Relaxed structures from a DFT study of an adlayer of Al(CH3) on Ru(0001)

They can include metastable forms and reference structures, such as a clean host or a free molecule. Learned potentials proposed many of the starting structures, and made any amorphous part.

A slab (Al9C9H27Ru64), relaxed in rev-vdW-DF2 with the first 32 atoms held:
109
Lattice="10.8425 0 0 -5.4212 9.3898 0 0 0 25" pbc="T T F"
Ru 0 1.565 6
Ru 2.711 1.565 6
Ru 5.421 1.565 6
Ru 8.132 1.565 6
Ru -1.355 3.912 6
Ru 1.355 3.912 6
Ru 4.066 3.912 6
Ru 6.777 3.912 6
Ru -2.711 6.26 6
Ru 0 6.26 6
Ru 2.711 6.26 6
Ru 5.421 6.26 6
Ru -4.066 8.607 6
Ru -1.355 8.607 6
Ru 1.355 8.607 6
Ru 4.066 8.607 6
Ru 1.355 0.783 8.138
Ru 4.066 0.783 8.138
Ru 6.777 0.783 8.138
Ru 9.487 0.783 8.138
Ru 0 3.13 8.138
Ru 2.711 3.13 8.138
Ru 5.421 3.13 8.138
Ru 8.132 3.13 8.138
Ru -1.355 5.477 8.138
Ru 1.355 5.477 8.138
Ru 4.066 5.477 8.138
Ru 6.777 5.477 8.138
Ru -2.711 7.825 8.138
Ru 0 7.825 8.138
Ru 2.711 7.825 8.138
Ru 5.421 7.825 8.138
Ru 0.001 1.57 10.229
Ru 2.717 1.562 10.173
Ru 5.433 1.571 10.228
Ru 1.351 3.909 10.229
Ru 4.086 3.908 10.228
Ru -4.051 8.592 10.228
Ru -1.354 8.595 10.228
Ru 8.136 1.571 10.264
Ru -1.352 3.91 10.295
Ru 6.784 3.91 10.292
Ru -2.705 6.255 10.292
Ru -0.003 6.254 10.264
Ru 2.716 6.271 10.274
Ru 5.432 6.253 10.264
Ru 1.373 8.597 10.271
Ru 4.059 8.597 10.274
Ru 1.402 0.808 12.27
Ru 4.024 0.806 12.271
Ru 2.713 3.077 12.27
Ru 6.746 0.772 12.368
Ru 9.524 0.774 12.366
Ru 0.065 3.091 12.357
Ru 5.361 3.089 12.354
Ru 1.38 5.449 12.365
Ru 4.044 5.445 12.37
Ru 2.717 7.821 12.373
Ru -2.704 7.898 12.354
Ru -0.004 7.857 12.369
Ru 5.44 7.86 12.369
Ru 8.133 3.096 12.491
Ru -1.326 5.494 12.491
Ru 6.751 5.492 12.486
Al 0.172 0.095 14.341
Al 5.267 0.092 14.342
Al 2.708 4.499 14.341
Al 8.132 1.119 14.398
Al -1.181 3.811 14.414
Al 6.59 3.814 14.412
Al -2.718 6.47 14.413
Al 0.387 6.481 14.398
Al 5.029 6.487 14.397
C 4.642 0.435 16.179
C 0.766 0.462 16.185
H 1.865 0.467 16.185
H 4.088 1.385 16.17
H 2.175 2.847 16.185
C 2.721 3.801 16.185
C 8.116 0.647 16.331
C 0.803 6.706 16.33
C 4.626 6.739 16.329
C -0.926 3.676 16.377
C 6.349 3.661 16.376
C -2.725 6.757 16.376
H 1.893 6.807 16.446
H 3.995 7.632 16.444
H 2.236 9.044 16.447
H 0.43 1.458 16.5
H 3.751 3.593 16.503
H -1.476 9.038 16.495
H 5.803 2.743 16.627
H 0.143 3.66 16.626
H -3.244 7.69 16.628
H 9.126 0.598 16.757
H -1.381 2.763 16.782
H 5.785 4.511 16.781
H 4.077 5.889 16.755
H -1.706 6.818 16.778
H 0.34 7.606 16.754
H 5.44 0.503 16.931
H 7.531 1.356 16.931
H 7.32 3.628 16.888
H -1.381 4.534 16.89
H 2.264 4.466 16.93
H 0.484 5.846 16.933
H -3.239 5.934 16.891
H 5.531 6.891 16.931
H -5.002 9.124 16.931

A slab (Al9C9H27Ru64), relaxed in rev-vdW-DF2 with the first 32 atoms held:
109
Lattice="10.8425 0 0 -5.4212 9.3898 0 0 0 25" pbc="T T F"
Ru 0 1.565 6
Ru 2.711 1.565 6
Ru 5.421 1.565 6
Ru 8.132 1.565 6
Ru -1.355 3.912 6
Ru 1.355 3.912 6
Ru 4.066 3.912 6
Ru 6.777 3.912 6
Ru -2.711 6.26 6
Ru 0 6.26 6
Ru 2.711 6.26 6
Ru 5.421 6.26 6
Ru -4.066 8.607 6
Ru -1.355 8.607 6
Ru 1.355 8.607 6
Ru 4.066 8.607 6
Ru 1.355 0.783 8.138
Ru 4.066 0.783 8.138
Ru 6.777 0.783 8.138
Ru 9.487 0.783 8.138
Ru 0 3.13 8.138
Ru 2.711 3.13 8.138
Ru 5.421 3.13 8.138
Ru 8.132 3.13 8.138
Ru -1.355 5.477 8.138
Ru 1.355 5.477 8.138
Ru 4.066 5.477 8.138
Ru 6.777 5.477 8.138
Ru -2.711 7.825 8.138
Ru 0 7.825 8.138
Ru 2.711 7.825 8.138
Ru 5.421 7.825 8.138
Ru 0.008 1.568 10.244
Ru 2.701 1.552 10.179
Ru 5.446 1.563 10.197
Ru 1.352 3.908 10.24
Ru 4.085 3.924 10.197
Ru -4.051 8.602 10.245
Ru -1.355 8.598 10.241
Ru 8.132 1.566 10.277
Ru -1.354 3.909 10.294
Ru 6.787 3.914 10.287
Ru -0.009 6.249 10.264
Ru -2.707 6.254 10.295
Ru 2.718 6.269 10.268
Ru 5.428 6.252 10.279
Ru 1.373 8.598 10.268
Ru 4.061 8.6 10.283
Ru 1.404 0.807 12.312
Ru 6.704 0.756 12.338
Ru 4.061 0.858 12.256
Ru 2.772 3.085 12.255
Ru 5.36 3.09 12.303
Ru 4.013 5.414 12.338
Ru 9.519 0.774 12.371
Ru 0.049 3.106 12.404
Ru 1.385 5.471 12.374
Ru 0.011 7.847 12.374
Ru 2.704 7.816 12.373
Ru -2.703 7.879 12.407
Ru 5.436 7.854 12.372
Ru 8.117 3.084 12.489
Ru -1.344 5.481 12.477
Ru 6.735 5.484 12.493
Al 1.729 3.821 14.339
Al -1.208 8.98 14.341
Al 0.122 0.069 14.355
Al 8.093 1.07 14.373
Al -1.258 3.777 14.441
Al 6.514 3.764 14.401
Al -2.779 6.417 14.446
Al 0.458 6.52 14.422
Al 4.963 6.473 14.372
C 4.218 0.244 16.201
H 4.71 1.227 16.208
H 2.885 2.609 16.242
C 2.287 3.53 16.206
C 0.521 0.293 16.276
C 7.875 0.535 16.262
C 6.088 3.535 16.32
H 3.276 6.648 16.251
C 4.372 6.56 16.258
H 1.063 1.236 16.427
H 4.998 3.489 16.444
C -1.178 3.566 16.42
C -2.915 6.583 16.429
C 0.636 6.643 16.396
H 2.912 8.934 16.395
H 6.811 0.452 16.518
H 2.926 4.36 16.537
H 3.19 0.382 16.561
H 1.18 7.565 16.646
H -4.258 8.866 16.631
H -0.678 2.622 16.674
H 6.511 2.608 16.723
H 6.875 6.628 16.739
H 4.636 5.668 16.838
H 1.196 5.797 16.815
H 4.774 7.436 16.783
H -2.421 7.491 16.798
H 10.462 0.311 16.901
H 1.459 3.433 16.919
H 8.66 3.546 16.861
H -0.615 4.382 16.891
H 6.466 4.37 16.926
H -2.458 5.723 16.933
H -0.34 6.685 16.896
H -0.678 8.98 16.909
H 8.349 1.226 16.972

A slab (Al9C9H27Ru64), relaxed in rev-vdW-DF2 with the first 32 atoms held:
109
Lattice="10.8425 0 0 -5.4212 9.3898 0 0 0 25" pbc="T T F"
Ru 0 1.565 6
Ru 2.711 1.565 6
Ru 5.421 1.565 6
Ru 8.132 1.565 6
Ru -1.355 3.912 6
Ru 1.355 3.912 6
Ru 4.066 3.912 6
Ru 6.777 3.912 6
Ru -2.711 6.26 6
Ru 0 6.26 6
Ru 2.711 6.26 6
Ru 5.421 6.26 6
Ru -4.066 8.607 6
Ru -1.355 8.607 6
Ru 1.355 8.607 6
Ru 4.066 8.607 6
Ru 1.355 0.783 8.138
Ru 4.066 0.783 8.138
Ru 6.777 0.783 8.138
Ru 9.487 0.783 8.138
Ru 0 3.13 8.138
Ru 2.711 3.13 8.138
Ru 5.421 3.13 8.138
Ru 8.132 3.13 8.138
Ru -1.355 5.477 8.138
Ru 1.355 5.477 8.138
Ru 4.066 5.477 8.138
Ru 6.777 5.477 8.138
Ru -2.711 7.825 8.138
Ru 0 7.825 8.138
Ru 2.711 7.825 8.138
Ru 5.421 7.825 8.138
Ru 0 1.562 10.223
Ru 2.725 1.555 10.173
Ru 5.429 1.571 10.241
Ru 1.344 3.919 10.203
Ru 4.081 3.905 10.241
Ru -4.052 8.591 10.227
Ru -1.355 8.597 10.236
Ru 8.137 1.571 10.264
Ru -1.357 3.909 10.293
Ru 6.785 3.91 10.293
Ru 5.437 6.249 10.262
Ru -2.701 6.255 10.294
Ru 0.003 6.252 10.278
Ru 2.713 6.27 10.271
Ru 1.375 8.603 10.275
Ru 4.06 8.595 10.27
Ru 1.406 0.805 12.269
Ru 4.02 0.796 12.291
Ru 0.069 3.094 12.331
Ru 2.647 3.08 12.251
Ru 1.411 5.42 12.341
Ru 6.756 0.774 12.371
Ru 9.531 0.769 12.363
Ru 5.373 3.102 12.406
Ru 4.04 5.464 12.372
Ru 2.714 7.801 12.375
Ru 5.436 7.849 12.368
Ru -2.706 7.897 12.357
Ru -0.003 7.86 12.371
Ru 8.137 3.094 12.494
Ru -1.309 5.489 12.493
Ru 6.766 5.493 12.48
Al 0.188 0.074 14.336
Al 3.636 3.857 14.339
Al 5.298 0.09 14.35
Al 8.156 1.111 14.399
Al -1.13 3.803 14.407
Al 6.653 3.795 14.442
Al -2.696 6.453 14.415
Al 0.434 6.481 14.376
Al 5.023 6.503 14.408
H 1.954 0.378 16.11
C 0.855 0.414 16.159
C 4.777 0.366 16.232
H 2.455 2.659 16.241
C 3.046 3.585 16.201
C 8.211 0.619 16.326
H 4.27 1.336 16.32
C 0.958 6.613 16.279
H 2.053 6.708 16.314
C -0.788 3.631 16.352
C 6.514 3.659 16.425
C -2.617 6.731 16.378
C 4.709 6.703 16.361
H 2.355 9.004 16.44
H 0.571 1.42 16.493
H 0.295 3.584 16.532
H 2.393 4.417 16.499
H 4.097 7.6 16.537
H -1.357 8.983 16.547
H 9.235 0.584 16.719
H 5.995 2.731 16.697
H -1.579 6.787 16.732
H -3.124 7.661 16.665
H -1.243 2.725 16.77
H 4.168 5.845 16.78
H 0.53 7.502 16.761
H 5.62 0.356 16.935
H 3.857 3.51 16.936
H 7.506 3.644 16.894
H -1.188 4.494 16.903
H 5.949 4.497 16.852
H 0.675 5.739 16.877
H -3.104 5.902 16.908
H 5.644 6.824 16.924
H -4.907 9.085 16.916
H 7.635 1.307 16.957

A slab (Al10C10H30Ru64), relaxed in rev-vdW-DF2 with the first 32 atoms held:
114
Lattice="10.8425 0 0 -5.4212 9.3898 0 0 0 25" pbc="T T F"
Ru 0 1.565 6
Ru 2.711 1.565 6
Ru 5.421 1.565 6
Ru 8.132 1.565 6
Ru -1.355 3.912 6
Ru 1.355 3.912 6
Ru 4.066 3.912 6
Ru 6.777 3.912 6
Ru -2.711 6.26 6
Ru 0 6.26 6
Ru 2.711 6.26 6
Ru 5.421 6.26 6
Ru -4.066 8.607 6
Ru -1.355 8.607 6
Ru 1.355 8.607 6
Ru 4.066 8.607 6
Ru 1.355 0.783 8.138
Ru 4.066 0.783 8.138
Ru 6.777 0.783 8.138
Ru 9.487 0.783 8.138
Ru 0 3.13 8.138
Ru 2.711 3.13 8.138
Ru 5.421 3.13 8.138
Ru 8.132 3.13 8.138
Ru -1.355 5.477 8.138
Ru 1.355 5.477 8.138
Ru 4.066 5.477 8.138
Ru 6.777 5.477 8.138
Ru -2.711 7.825 8.138
Ru 0 7.825 8.138
Ru 2.711 7.825 8.138
Ru 5.421 7.825 8.138
Ru 0.017 1.551 10.224
Ru 2.704 1.553 10.222
Ru -1.352 3.924 10.223
Ru 1.361 3.91 10.207
Ru 4.075 3.922 10.223
Ru -0.007 6.254 10.224
Ru 2.733 6.25 10.223
Ru 5.44 1.555 10.263
Ru 8.125 1.554 10.265
Ru 6.783 3.919 10.259
Ru -2.703 6.257 10.296
Ru 5.425 6.255 10.295
Ru -4.061 8.607 10.295
Ru -1.361 8.604 10.259
Ru 1.36 8.619 10.265
Ru 4.076 8.599 10.259
Ru 9.493 0.801 12.35
Ru 0.003 3.128 12.321
Ru 2.715 3.128 12.321
Ru 5.406 3.118 12.349
Ru 8.17 3.116 12.348
Ru 1.358 5.476 12.32
Ru 0.021 7.81 12.347
Ru 1.361 0.834 12.355
Ru 4.065 0.816 12.351
Ru 6.783 0.779 12.369
Ru -1.305 5.45 12.355
Ru 4.025 5.446 12.356
Ru 2.688 7.8 12.351
Ru 6.782 5.446 12.477
Ru -2.683 7.841 12.477
Ru 5.4 7.835 12.472
Al 1.358 3.912 14.315
Al -1.243 2.357 14.355
Al 4.008 2.425 14.356
Al 6.795 3.536 14.381
Al -2.538 6.165 14.411
Al 5.249 6.163 14.411
Al 1.328 6.943 14.354
Al -4.074 8.807 14.411
Al -1.037 8.811 14.381
Al 3.73 8.782 14.384
C -1.076 2.285 16.32
C 3.987 2.619 16.319
C 6.923 3.185 16.323
C 1.359 3.914 16.285
C 1.166 6.838 16.318
C 3.364 8.85 16.326
C -0.794 9.097 16.324
C -2.325 5.97 16.373
C 4.978 6.078 16.374
C -4.005 9.087 16.373
H 7.85 0.022 16.474
H 5.58 0.238 16.469
H 6.905 2.094 16.471
H 1.796 0.702 16.597
H -0.179 1.719 16.589
H 4.03 3.68 16.581
H -1.641 5.142 16.599
H 3.919 5.9 16.602
H 0.225 6.345 16.581
H 1.334 2.897 16.68
H 7.848 3.568 16.748
H 0.49 4.445 16.678
H 2.252 4.402 16.677
H 3.833 0.315 16.75
H 8.909 1.805 16.781
H 4.833 2.119 16.782
H 3.079 2.201 16.758
H -0.985 3.283 16.755
H 5.557 5.271 16.83
H 1.981 6.261 16.759
H -1.918 6.873 16.833
H 1.176 7.822 16.776
H 3.234 7.859 16.754
H -4.99 8.992 16.836
H 6.099 3.605 16.897
H -3.284 5.758 16.859
H 5.277 7.013 16.86
H -0.742 8.173 16.899
H -3.343 8.36 16.856
H 4.139 9.357 16.899

A slab (Al10C10H30Ru64), relaxed in rev-vdW-DF2 with the first 32 atoms held:
114
Lattice="10.8425 0 0 -5.4212 9.3898 0 0 0 25" pbc="T T F"
Ru 0 1.565 6
Ru 2.711 1.565 6
Ru 5.421 1.565 6
Ru 8.132 1.565 6
Ru -1.355 3.912 6
Ru 1.355 3.912 6
Ru 4.066 3.912 6
Ru 6.777 3.912 6
Ru -2.711 6.26 6
Ru 0 6.26 6
Ru 2.711 6.26 6
Ru 5.421 6.26 6
Ru -4.066 8.607 6
Ru -1.355 8.607 6
Ru 1.355 8.607 6
Ru 4.066 8.607 6
Ru 1.355 0.783 8.138
Ru 4.066 0.783 8.138
Ru 6.777 0.783 8.138
Ru 9.487 0.783 8.138
Ru 0 3.13 8.138
Ru 2.711 3.13 8.138
Ru 5.421 3.13 8.138
Ru 8.132 3.13 8.138
Ru -1.355 5.477 8.138
Ru 1.355 5.477 8.138
Ru 4.066 5.477 8.138
Ru 6.777 5.477 8.138
Ru -2.711 7.825 8.138
Ru 0 7.825 8.138
Ru 2.711 7.825 8.138
Ru 5.421 7.825 8.138
Ru 0.016 1.556 10.21
Ru 8.128 1.557 10.211
Ru -1.35 3.921 10.211
Ru 1.36 3.909 10.226
Ru 6.784 3.911 10.224
Ru 4.067 8.606 10.226
Ru 2.713 1.548 10.262
Ru 5.433 1.55 10.261
Ru 4.074 3.922 10.261
Ru 2.728 6.247 10.261
Ru -2.689 6.259 10.261
Ru -0.006 6.258 10.262
Ru 5.415 6.253 10.261
Ru -4.052 8.613 10.262
Ru -1.352 8.605 10.301
Ru 1.352 8.615 10.262
Ru 1.328 0.8 12.348
Ru 6.814 0.8 12.348
Ru 9.49 0.801 12.321
Ru -0.013 3.116 12.321
Ru 2.715 3.131 12.349
Ru 8.153 3.119 12.321
Ru -1.354 5.437 12.348
Ru 5.437 3.136 12.353
Ru 1.357 5.461 12.355
Ru 4.07 5.476 12.378
Ru 6.776 5.475 12.351
Ru 2.717 7.821 12.353
Ru 5.414 7.832 12.351
Ru 4.074 0.819 12.472
Ru -2.74 7.805 12.472
Ru 0.035 7.803 12.467
Al -1.35 2.345 14.336
Al 1.292 3.835 14.337
Al 6.879 3.892 14.337
Al 4.035 8.704 14.337
Al 2.548 0.098 14.415
Al 5.61 0.089 14.414
Al 4.093 2.745 14.398
Al -1.342 6.836 14.414
Al 1.71 6.819 14.402
Al 6.428 6.852 14.398
C -1.35 2.352 16.308
C 4.214 3.075 16.346
C 1.279 3.644 16.299
C 7.056 3.977 16.299
C 6.08 6.804 16.346
C 3.881 8.819 16.299
C 2.276 0.184 16.376
C 5.814 0.29 16.375
C -1.284 6.564 16.377
C 1.926 6.555 16.352
H 4.197 4.166 16.497
H 2.878 6.025 16.51
H 5.143 6.245 16.5
H 1.216 0.365 16.602
H 6.493 1.122 16.6
H 1.321 2.583 16.564
H 7.953 4.546 16.561
H -0.908 5.559 16.608
H 2.941 9.313 16.563
H 10.119 0.007 16.736
H 8.625 1.822 16.705
H -0.456 1.868 16.704
H 7.149 2.982 16.74
H -1.377 3.371 16.698
H 0.371 4.063 16.739
H 2.855 0.989 16.834
H 5.137 2.69 16.772
H 2.125 4.145 16.759
H 6.2 4.46 16.761
H 1.129 5.949 16.777
H -2.274 6.661 16.829
H 3.892 7.837 16.765
H 5.952 7.798 16.767
H 0.803 8.78 16.838
H 4.852 0.498 16.858
H 3.385 2.657 16.916
H 6.856 6.298 16.918
H -0.627 7.293 16.864
H 1.975 7.484 16.918
H -2.851 8.638 16.863

A slab (Al10C10H30Ru64), relaxed in rev-vdW-DF2 with the first 32 atoms held:
114
Lattice="10.8425 0 0 -5.4212 9.3898 0 0 0 25" pbc="T T F"
Ru 0 1.565 6
Ru 2.711 1.565 6
Ru 5.421 1.565 6
Ru 8.132 1.565 6
Ru -1.355 3.912 6
Ru 1.355 3.912 6
Ru 4.066 3.912 6
Ru 6.777 3.912 6
Ru -2.711 6.26 6
Ru 0 6.26 6
Ru 2.711 6.26 6
Ru 5.421 6.26 6
Ru -4.066 8.607 6
Ru -1.355 8.607 6
Ru 1.355 8.607 6
Ru 4.066 8.607 6
Ru 1.355 0.783 8.138
Ru 4.066 0.783 8.138
Ru 6.777 0.783 8.138
Ru 9.487 0.783 8.138
Ru 0 3.13 8.138
Ru 2.711 3.13 8.138
Ru 5.421 3.13 8.138
Ru 8.132 3.13 8.138
Ru -1.355 5.477 8.138
Ru 1.355 5.477 8.138
Ru 4.066 5.477 8.138
Ru 6.777 5.477 8.138
Ru -2.711 7.825 8.138
Ru 0 7.825 8.138
Ru 2.711 7.825 8.138
Ru 5.421 7.825 8.138
Ru 1.372 3.898 10.224
Ru 4.06 3.901 10.222
Ru 0.003 6.271 10.223
Ru 2.715 6.257 10.207
Ru 5.43 6.269 10.223
Ru 1.348 8.601 10.224
Ru 4.087 8.598 10.223
Ru 0.01 1.556 10.259
Ru 2.716 1.564 10.295
Ru 5.415 1.561 10.259
Ru 8.136 1.576 10.265
Ru -1.362 3.902 10.265
Ru 6.795 3.902 10.263
Ru -2.705 6.267 10.258
Ru -4.062 8.602 10.295
Ru -1.348 8.604 10.296
Ru 6.797 0.768 12.347
Ru 0.005 3.148 12.35
Ru -1.319 5.464 12.348
Ru 1.357 5.475 12.32
Ru 4.07 5.475 12.321
Ru 6.76 5.465 12.349
Ru 2.712 7.824 12.32
Ru 9.464 0.758 12.351
Ru 8.138 3.126 12.369
Ru 2.716 3.181 12.355
Ru 5.42 3.164 12.35
Ru 0.05 7.797 12.355
Ru 5.38 7.793 12.355
Ru 1.334 0.792 12.472
Ru 4.093 0.799 12.477
Ru -2.706 7.793 12.477
Al 2.712 6.258 14.314
Al -0.338 1.739 14.384
Al 2.701 1.763 14.411
Al 5.737 1.768 14.381
Al 0.11 4.705 14.355
Al 5.362 4.771 14.355
Al -2.694 5.883 14.38
Al -4.24 8.509 14.411
Al -1.184 8.512 14.411
Al 2.681 9.29 14.355
C -0.711 1.808 16.326
C 5.972 2.052 16.325
C 0.273 4.633 16.32
C 5.335 4.963 16.319
C -2.571 5.529 16.323
C 2.708 6.263 16.285
C 2.512 9.185 16.317
C 2.762 2.041 16.374
C -0.979 8.314 16.374
C -4.519 8.422 16.373
H 9.195 2.369 16.468
H 6.924 2.584 16.475
H 8.252 4.438 16.469
H 3.139 3.047 16.602
H 1.17 4.067 16.59
H 5.375 6.024 16.583
H -0.296 7.485 16.602
H 5.263 8.247 16.595
H 1.57 8.693 16.576
H 5.176 2.659 16.749
H 2.683 5.246 16.68
H 1.839 6.794 16.675
H 3.601 6.751 16.678
H 7.941 0.78 16.776
H 10.001 0.817 16.753
H 1.775 1.945 16.831
H -0.585 4.152 16.779
H 4.424 4.545 16.753
H 6.178 4.463 16.784
H 0.363 5.63 16.755
H -1.648 5.912 16.752
H -3.945 7.614 16.831
H 3.325 8.609 16.764
H -0.573 9.216 16.837
H 6.023 1.128 16.898
H 3.422 1.314 16.859
H 0.062 2.316 16.901
H -3.398 5.948 16.894
H -1.94 8.102 16.855
H -4.22 9.356 16.862

A slab (Al10C10H30Ru64), relaxed in rev-vdW-DF2 with the first 32 atoms held:
114
Lattice="10.8425 0 0 -5.4212 9.3898 0 0 0 25" pbc="T T F"
Ru 0 1.565 6
Ru 2.711 1.565 6
Ru 5.421 1.565 6
Ru 8.132 1.565 6
Ru -1.355 3.912 6
Ru 1.355 3.912 6
Ru 4.066 3.912 6
Ru 6.777 3.912 6
Ru -2.711 6.26 6
Ru 0 6.26 6
Ru 2.711 6.26 6
Ru 5.421 6.26 6
Ru -4.066 8.607 6
Ru -1.355 8.607 6
Ru 1.355 8.607 6
Ru 4.066 8.607 6
Ru 1.355 0.783 8.138
Ru 4.066 0.783 8.138
Ru 6.777 0.783 8.138
Ru 9.487 0.783 8.138
Ru 0 3.13 8.138
Ru 2.711 3.13 8.138
Ru 5.421 3.13 8.138
Ru 8.132 3.13 8.138
Ru -1.355 5.477 8.138
Ru 1.355 5.477 8.138
Ru 4.066 5.477 8.138
Ru 6.777 5.477 8.138
Ru -2.711 7.825 8.138
Ru 0 7.825 8.138
Ru 2.711 7.825 8.138
Ru 5.421 7.825 8.138
Ru 5.428 1.549 10.237
Ru 2.715 1.562 10.244
Ru 8.135 1.564 10.216
Ru 4.064 3.901 10.229
Ru 6.799 3.906 10.187
Ru 1.355 8.604 10.241
Ru 0.007 1.58 10.252
Ru -1.349 3.915 10.283
Ru 1.346 3.921 10.275
Ru 2.707 6.245 10.259
Ru -2.697 6.254 10.259
Ru 0.001 6.254 10.28
Ru 5.422 6.278 10.252
Ru -4.065 8.604 10.27
Ru -1.343 8.609 10.251
Ru 4.081 8.598 10.262
Ru 1.362 0.766 12.344
Ru 9.478 0.777 12.334
Ru 8.061 3.103 12.304
Ru 5.485 3.15 12.261
Ru 4.139 5.429 12.319
Ru 6.715 5.422 12.299
Ru 2.728 7.826 12.349
Ru 4.077 0.809 12.438
Ru 6.803 0.78 12.376
Ru 2.72 3.136 12.353
Ru -2.715 7.836 12.362
Ru 5.426 7.785 12.367
Ru 0.004 7.861 12.385
Ru -0.01 3.119 12.477
Ru -1.394 5.485 12.478
Ru 1.372 5.5 12.476
Al 4.125 2.683 14.314
Al 5.493 0.075 14.433
Al 0.001 1.297 14.372
Al -1.634 3.809 14.391
Al 1.468 3.85 14.435
Al -3.189 6.414 14.359
Al -0.064 6.444 14.433
Al 3.061 6.394 14.362
Al -2.848 9.338 14.385
Al 2.891 9.346 14.364
H 5.382 4.422 15.475
H 6.213 2.884 15.678
C 5.241 3.377 15.765
C 3.604 6.113 16.241
C 0.032 1.056 16.338
C 8.711 3.503 16.285
C 7.085 6.396 16.253
C 2.91 9.001 16.318
C 5.59 0.501 16.389
H 8.247 2.511 16.372
C 1.587 3.754 16.43
C -0.158 6.448 16.424
H 4.549 6.643 16.402
H 6.382 7.226 16.395
C -2.704 9.274 16.367
H 3.776 5.061 16.461
H 6.554 5.474 16.51
H 6.482 1.093 16.592
H 7.977 4.236 16.625
H 2.066 8.371 16.609
H 3.825 8.484 16.6
H -5.414 9.375 16.562
H 4.739 1.103 16.702
H -1.858 8.659 16.679
H 2.868 0.888 16.786
H -0.825 1.517 16.829
H 0.937 1.462 16.783
H 2.376 3.062 16.765
H 4.892 3.311 16.805
H -0.413 5.457 16.816
H -0.927 7.143 16.778
H -3.598 8.862 16.828
H 8.278 0.531 16.91
H 0.643 3.409 16.857
H 1.805 4.731 16.861
H 0.797 6.75 16.876
H -1.28 3.539 16.974
H -2.929 6.53 16.961
H 2.877 6.497 16.964
H 0.199 8.997 17.023

A slab (Al12C12H36Ru64), relaxed in rev-vdW-DF2 with the first 32 atoms held:
124
Lattice="10.8425 0 0 -5.4212 9.3898 0 0 0 25" pbc="T T F"
Ru 0 1.565 6
Ru 2.711 1.565 6
Ru 5.421 1.565 6
Ru 8.132 1.565 6
Ru -1.355 3.912 6
Ru 1.355 3.912 6
Ru 4.066 3.912 6
Ru 6.777 3.912 6
Ru -2.711 6.26 6
Ru 0 6.26 6
Ru 2.711 6.26 6
Ru 5.421 6.26 6
Ru -4.066 8.607 6
Ru -1.355 8.607 6
Ru 1.355 8.607 6
Ru 4.066 8.607 6
Ru 1.355 0.783 8.138
Ru 4.066 0.783 8.138
Ru 6.777 0.783 8.138
Ru 9.487 0.783 8.138
Ru 0 3.13 8.138
Ru 2.711 3.13 8.138
Ru 5.421 3.13 8.138
Ru 8.132 3.13 8.138
Ru -1.355 5.477 8.138
Ru 1.355 5.477 8.138
Ru 4.066 5.477 8.138
Ru 6.777 5.477 8.138
Ru -2.711 7.825 8.138
Ru 0 7.825 8.138
Ru 2.711 7.825 8.138
Ru 5.421 7.825 8.138
Ru 2.715 1.563 10.214
Ru 5.428 1.56 10.228
Ru 1.365 3.915 10.238
Ru -0.001 6.251 10.223
Ru -1.349 8.605 10.238
Ru 1.363 8.602 10.232
Ru -0.001 1.567 10.256
Ru 8.131 1.556 10.274
Ru -1.349 3.908 10.265
Ru 4.074 3.923 10.252
Ru 6.776 3.907 10.255
Ru -2.704 6.257 10.269
Ru 2.729 6.254 10.252
Ru 5.426 6.255 10.285
Ru -4.057 8.603 10.262
Ru 4.067 8.603 10.267
Ru 6.714 0.741 12.295
Ru 1.377 0.815 12.296
Ru -1.323 5.483 12.322
Ru 4.035 5.455 12.33
Ru 4.07 0.8 12.359
Ru 9.489 0.763 12.426
Ru 2.736 3.123 12.361
Ru 5.402 3.107 12.363
Ru 8.117 3.134 12.413
Ru 0.042 3.162 12.421
Ru 1.366 5.499 12.375
Ru 6.781 5.455 12.429
Ru -2.664 7.836 12.426
Ru 0.018 7.812 12.361
Ru 2.692 7.812 12.376
Ru 5.411 7.828 12.425
Al 7.967 1.466 14.272
Al -4.003 8.746 14.302
Al 0.009 1.599 14.355
Al 4.057 2.304 14.396
Al -1.355 3.845 14.391
Al 6.566 3.806 14.439
Al 1.684 4.075 14.412
Al -2.664 6.269 14.389
Al 5.523 6.318 14.396
Al 1.308 7.051 14.412
Al -1.062 8.778 14.404
Al 3.896 8.485 14.457
H 3.212 6.011 15.324
H 4.132 4.535 15.46
H -0.255 5.076 15.618
C 4.184 5.612 15.623
C -1.304 5.398 15.736
H -1.098 6.48 15.69
H 6.105 1.232 15.846
H 2.258 0.458 15.911
C 1.192 0.734 15.859
C 7.132 0.88 15.923
H 1.351 1.827 15.9
H 1.67 9.185 15.859
C -1.124 2.581 16.136
C -3.804 6.997 16.137
H 9.736 1.522 16.408
C 4.069 2.318 16.436
H 8.744 2.906 16.516
C 6.665 3.936 16.472
C 1.626 4.028 16.475
C 1.287 6.995 16.473
H -3.786 8.022 16.52
C 4.079 8.461 16.485
C -1.187 8.693 16.454
H 6.149 6.535 16.576
H -0.362 3.069 16.747
H 4.307 5.796 16.7
H -2.988 6.528 16.697
H 0.708 0.44 16.796
H 4.139 3.327 16.843
H 7.558 4.443 16.84
H 2.544 4.501 16.825
H -1.594 5.163 16.769
H 5.052 8.113 16.835
H -0.262 9.126 16.843
H 7.542 1.156 16.901
H 4.896 1.759 16.875
H 3.162 1.884 16.859
H 6.641 2.945 16.93
H 5.813 4.48 16.885
H 0.812 4.59 16.938
H 2.122 6.405 16.852
H 0.39 6.535 16.887
H -1.258 7.699 16.903
H 3.341 7.783 16.91
H -1.992 9.269 16.92
H 9.316 0.037 16.966
H 1.617 3.047 16.958
H 1.352 7.973 16.951
